Relaxed structures: Sc7Ni2Te2

A uniaxial stress strained Sc7Ni2Te2 along [100]. Positive strain is tensile. Indices refer to the conventional cell of the ordered crystal (Imm2). The atoms and the rest of the lattice relaxed, so that the only stress is the imposed one.

Sc7Ni2Te2 (Imm2), relaxed in r2SCAN+rVV10:
{"group": "Imm2", "cell": {"a": 3.659, "b": 14.308, "c": 8.955}, "sites": [["Ni", "4d", 0, 0.2355, 0.9359], ["Sc", "2a", 0, 0, 0.0012], ["Sc", "4d", 0, 0.1345, 0.4174], ["Sc", "4d", 0, 0.3136, 0.6242], ["Sc", "4d", 0, 0.3538, 0.2735], ["Te", "2a", 0, 0, 0.6642], ["Te", "2b", 0, 0.5, 0.7642]]}

Sc7Ni2Te2 (Imm2), relaxed in HSE06:
{"group": "Imm2", "cell": {"a": 3.651, "b": 14.342, "c": 9.044}, "sites": [["Ni", "4d", 0, 0.2356, 0.9362], ["Sc", "2a", 0, 0, 0.0014], ["Sc", "4d", 0, 0.1348, 0.4177], ["Sc", "4d", 0, 0.314, 0.622], ["Sc", "4d", 0, 0.3547, 0.2753], ["Te", "2a", 0, 0, 0.6631], ["Te", "2b", 0, 0.5, 0.7651]]}

Sc7Ni2Te2 (Imm2), -3% uniaxial strain along [100], relaxed in r2SCAN:
{"group": "Imm2", "cell": {"a": 3.561, "b": 14.459, "c": 9.087}, "sites": [["Ni", "4d", 0, 0.2363, 0.9345], ["Sc", "2a", 0, 0, 0.9989], ["Sc", "4d", 0, 0.1337, 0.4198], ["Sc", "4d", 0, 0.3142, 0.6237], ["Sc", "4d", 0, 0.3534, 0.2753], ["Te", "2a", 0, 0, 0.6642], ["Te", "2b", 0, 0.5, 0.762]]}

Sc7Ni2Te2 (Imm2), -3% uniaxial strain along [100], relaxed in PBEsol:
{"group": "Imm2", "cell": {"a": 3.511, "b": 14.379, "c": 8.945}, "sites": [["Ni", "4d", 0, 0.2354, 0.0659], ["Sc", "2a", 0, 0, 0.0018], ["Sc", "4d", 0, 0.1335, 0.5795], ["Sc", "4d", 0, 0.3152, 0.3746], ["Sc", "4d", 0, 0.3529, 0.7271], ["Te", "2a", 0, 0, 0.3361], ["Te", "2b", 0, 0.5, 0.2362]]}

Sc7Ni2Te2 (Imm2), -3% uniaxial strain along [100], relaxed in r2SCAN+rVV10:
{"group": "Imm2", "cell": {"a": 3.549, "b": 14.421, "c": 9.043}, "sites": [["Ni", "4d", 0, 0.2363, 0.9346], ["Sc", "2a", 0, 0, 0.9989], ["Sc", "4d", 0, 0.1335, 0.4199], ["Sc", "4d", 0, 0.3144, 0.6242], ["Sc", "4d", 0, 0.3533, 0.2745], ["Te", "2a", 0, 0, 0.664], ["Te", "2b", 0, 0.5, 0.7626]]}

Sc7Ni2Te2 (Imm2), -3% uniaxial strain along [100], relaxed in HSE06:
{"group": "Imm2", "cell": {"a": 3.542, "b": 14.454, "c": 9.127}, "sites": [["Ni", "4d", 0, 0.2366, 0.9346], ["Sc", "2a", 0, 0, 0.9991], ["Sc", "4d", 0, 0.1336, 0.4202], ["Sc", "4d", 0, 0.3145, 0.6221], ["Sc", "4d", 0, 0.3543, 0.2764], ["Te", "2a", 0, 0, 0.6629], ["Te", "2b", 0, 0.5, 0.763]]}

Sc7Ni2Te2 (Imm2), -1.5% uniaxial strain along [100], relaxed in r2SCAN:
{"group": "Imm2", "cell": {"a": 3.616, "b": 14.404, "c": 9.044}, "sites": [["Ni", "4d", 0, 0.2641, 0.0649], ["Sc", "2b", 0, 0.5, 0], ["Sc", "4d", 0, 0.1464, 0.7251], ["Sc", "4d", 0, 0.1861, 0.3763], ["Sc", "4d", 0, 0.3658, 0.5814], ["Te", "2a", 0, 0, 0.2372], ["Te", "2b", 0, 0.5, 0.3357]]}

Sc7Ni2Te2 (Imm2), -1.5% uniaxial strain along [100], relaxed in PBEsol:
{"group": "Imm2", "cell": {"a": 3.565, "b": 14.321, "c": 8.901}, "sites": [["Ni", "4d", 0, 0.235, 0.9345], ["Sc", "2a", 0, 0, 0.9994], ["Sc", "4d", 0, 0.134, 0.4193], ["Sc", "4d", 0, 0.3148, 0.6254], ["Sc", "4d", 0, 0.3532, 0.2728], ["Te", "2a", 0, 0, 0.664], ["Te", "2b", 0, 0.5, 0.7645]]}

Sc7Ni2Te2 (Imm2), -1.5% uniaxial strain along [100], relaxed in r2SCAN+rVV10:
{"group": "Imm2", "cell": {"a": 3.604, "b": 14.365, "c": 9.0}, "sites": [["Ni", "4d", 0, 0.2641, 0.9351], ["Sc", "2b", 0, 0.5, 0], ["Sc", "4d", 0, 0.1464, 0.2741], ["Sc", "4d", 0, 0.186, 0.6242], ["Sc", "4d", 0, 0.366, 0.4187], ["Te", "2a", 0, 0, 0.7634], ["Te", "2b", 0, 0.5, 0.6641]]}

Sc7Ni2Te2 (Imm2), -1.5% uniaxial strain along [100], relaxed in HSE06:
{"group": "Imm2", "cell": {"a": 3.597, "b": 14.398, "c": 9.087}, "sites": [["Ni", "4d", 0, 0.2638, 0.0647], ["Sc", "2b", 0, 0.5, 0.9998], ["Sc", "4d", 0, 0.1455, 0.724], ["Sc", "4d", 0, 0.1858, 0.378], ["Sc", "4d", 0, 0.3658, 0.581], ["Te", "2a", 0, 0, 0.2361], ["Te", "2b", 0, 0.5, 0.3369]]}

Sc7Ni2Te2 (Imm2), +1.5% uniaxial strain along [100], relaxed in r2SCAN:
{"group": "Imm2", "cell": {"a": 3.726, "b": 14.291, "c": 8.95}, "sites": [["Ni", "4d", 0, 0.2351, 0.9369], ["Sc", "2a", 0, 0, 0.0022], ["Sc", "4d", 0, 0.135, 0.416], ["Sc", "4d", 0, 0.3131, 0.6239], ["Sc", "4d", 0, 0.3541, 0.2736], ["Te", "2a", 0, 0, 0.6644], ["Te", "2b", 0, 0.5, 0.7644]]}

Sc7Ni2Te2 (Imm2), +1.5% uniaxial strain along [100], relaxed in PBEsol:
{"group": "Imm2", "cell": {"a": 3.674, "b": 14.204, "c": 8.808}, "sites": [["Ni", "4d", 0, 0.2343, 0.9356], ["Sc", "2a", 0, 0, 0.0019], ["Sc", "4d", 0, 0.1348, 0.4167], ["Sc", "4d", 0, 0.3139, 0.6255], ["Sc", "4d", 0, 0.3537, 0.2719], ["Te", "2a", 0, 0, 0.6644], ["Te", "2b", 0, 0.5, 0.766]]}

Sc7Ni2Te2 (Imm2), +1.5% uniaxial strain along [100], relaxed in r2SCAN+rVV10:
{"group": "Imm2", "cell": {"a": 3.714, "b": 14.25, "c": 8.907}, "sites": [["Ni", "4d", 0, 0.2649, 0.0631], ["Sc", "2b", 0, 0.5, 0.9977], ["Sc", "4d", 0, 0.1459, 0.7272], ["Sc", "4d", 0, 0.1868, 0.3756], ["Sc", "4d", 0, 0.3651, 0.584], ["Te", "2a", 0, 0, 0.235], ["Te", "2b", 0, 0.5, 0.3357]]}

Sc7Ni2Te2 (Imm2), +1.5% uniaxial strain along [100], relaxed in HSE06:
{"group": "Imm2", "cell": {"a": 3.706, "b": 14.286, "c": 8.999}, "sites": [["Ni", "4d", 0, 0.265, 0.9371], ["Sc", "2b", 0, 0.5, 0.0026], ["Sc", "4d", 0, 0.1451, 0.2744], ["Sc", "4d", 0, 0.1863, 0.622], ["Sc", "4d", 0, 0.3647, 0.4163], ["Te", "2a", 0, 0, 0.7663], ["Te", "2b", 0, 0.5, 0.6632]]}

Sc7Ni2Te2 (Imm2), +3% uniaxial strain along [100], relaxed in r2SCAN:
{"group": "Imm2", "cell": {"a": 3.781, "b": 14.232, "c": 8.899}, "sites": [["Ni", "4d", 0, 0.2348, 0.9382], ["Sc", "2a", 0, 0, 0.0032], ["Sc", "4d", 0, 0.1355, 0.4146], ["Sc", "4d", 0, 0.3126, 0.6241], ["Sc", "4d", 0, 0.3543, 0.2726], ["Te", "2a", 0, 0, 0.6644], ["Te", "2b", 0, 0.5, 0.7652]]}

Sc7Ni2Te2 (Imm2), +3% uniaxial strain along [100], relaxed in PBEsol:
{"group": "Imm2", "cell": {"a": 3.728, "b": 14.143, "c": 8.759}, "sites": [["Ni", "4d", 0, 0.2659, 0.9365], ["Sc", "2b", 0, 0.5, 0.003], ["Sc", "4d", 0, 0.146, 0.2712], ["Sc", "4d", 0, 0.1866, 0.6256], ["Sc", "4d", 0, 0.3649, 0.4153], ["Te", "2a", 0, 0, 0.7668], ["Te", "2b", 0, 0.5, 0.6645]]}

Sc7Ni2Te2 (Imm2), +3% uniaxial strain along [100], relaxed in r2SCAN+rVV10:
{"group": "Imm2", "cell": {"a": 3.769, "b": 14.191, "c": 8.856}, "sites": [["Ni", "4d", 0, 0.2347, 0.9382], ["Sc", "2a", 0, 0, 0.0033], ["Sc", "4d", 0, 0.1353, 0.4146], ["Sc", "4d", 0, 0.3127, 0.6245], ["Sc", "4d", 0, 0.3543, 0.2719], ["Te", "2a", 0, 0, 0.6642], ["Te", "2b", 0, 0.5, 0.7658]]}

Sc7Ni2Te2 (Imm2), +3% uniaxial strain along [100], relaxed in HSE06:
{"group": "Imm2", "cell": {"a": 3.761, "b": 14.231, "c": 8.95}, "sites": [["Ni", "4d", 0, 0.2655, 0.9381], ["Sc", "2b", 0, 0.5, 0.0037], ["Sc", "4d", 0, 0.1449, 0.2733], ["Sc", "4d", 0, 0.1866, 0.6222], ["Sc", "4d", 0, 0.3643, 0.4149], ["Te", "2a", 0, 0, 0.7675], ["Te", "2b", 0, 0.5, 0.6633]]}

Sc7Ni2Te2 (Imm2), +3% uniaxial strain along [100], other dimensions held, relaxed in r2SCAN:
{"group": "Imm2", "cell": {"a": 3.781, "b": 14.348, "c": 8.998}, "sites": [["Ni", "4d", 0, 0.265, 0.9374], ["Sc", "2b", 0, 0.5, 0.0027], ["Sc", "4d", 0, 0.146, 0.2739], ["Sc", "4d", 0, 0.1872, 0.6234], ["Sc", "4d", 0, 0.3645, 0.4153], ["Te", "2a", 0, 0, 0.7643], ["Te", "2b", 0, 0.5, 0.6646]]}

Sc7Ni2Te2 (Imm2), +3% uniaxial strain along [100], other dimensions held, relaxed in PBEsol:
{"group": "Imm2", "cell": {"a": 3.728, "b": 14.263, "c": 8.856}, "sites": [["Ni", "4d", 0, 0.2344, 0.9358], ["Sc", "2a", 0, 0, 0.0025], ["Sc", "4d", 0, 0.1351, 0.416], ["Sc", "4d", 0, 0.3134, 0.6251], ["Sc", "4d", 0, 0.3537, 0.2725], ["Te", "2a", 0, 0, 0.6648], ["Te", "2b", 0, 0.5, 0.7657]]}

Sc7Ni2Te2 (Imm2), +3% uniaxial strain along [100], other dimensions held, relaxed in r2SCAN+rVV10:
{"group": "Imm2", "cell": {"a": 3.769, "b": 14.307, "c": 8.955}, "sites": [["Ni", "4d", 0, 0.2351, 0.9374], ["Sc", "2a", 0, 0, 0.0028], ["Sc", "4d", 0, 0.1353, 0.4153], ["Sc", "4d", 0, 0.3129, 0.6239], ["Sc", "4d", 0, 0.3541, 0.2732], ["Te", "2a", 0, 0, 0.6645], ["Te", "2b", 0, 0.5, 0.7649]]}

Sc7Ni2Te2 (Imm2), +3% uniaxial strain along [100], other dimensions held, relaxed in HSE06:
{"group": "Imm2", "cell": {"a": 3.761, "b": 14.34, "c": 9.044}, "sites": [["Ni", "4d", 0, 0.2651, 0.9377], ["Sc", "2b", 0, 0.5, 0.0032], ["Sc", "4d", 0, 0.145, 0.2746], ["Sc", "4d", 0, 0.1865, 0.6215], ["Sc", "4d", 0, 0.3642, 0.4156], ["Te", "2a", 0, 0, 0.7665], ["Te", "2b", 0, 0.5, 0.6635]]}
